Relaxed structures from a DFT study of gaseous CuI2; name: copper diiodide

They can include metastable forms and fragments. An ion may have rearranged or come apart. Learned potentials proposed many of the starting structures.

The neutral form of CuI2 (1 Cu and 2 I atoms, doublet), relaxed in ωB97X-D3(BJ):
3
pbc="F F F"
Cu -0.001 -0.001 -0.001
I -1.988 0.484 1.178
I 1.989 -0.483 -1.177

The cation of CuI2 (1 Cu and 2 I atoms, charge +1, triplet), relaxed in ωB97X-D3(BJ):
3
pbc="F F F"
Cu -0.001 -0.001 -0.001
I -0.52 2.364 -0.302
I 0.521 -2.363 0.303

The anion of CuI2 (1 Cu and 2 I atoms, charge -1, singlet), relaxed in ωB97X-D3(BJ):
3
pbc="F F F"
Cu -0.004 0.004 0.001
I 1.176 0.851 1.956
I -1.172 -0.855 -1.957
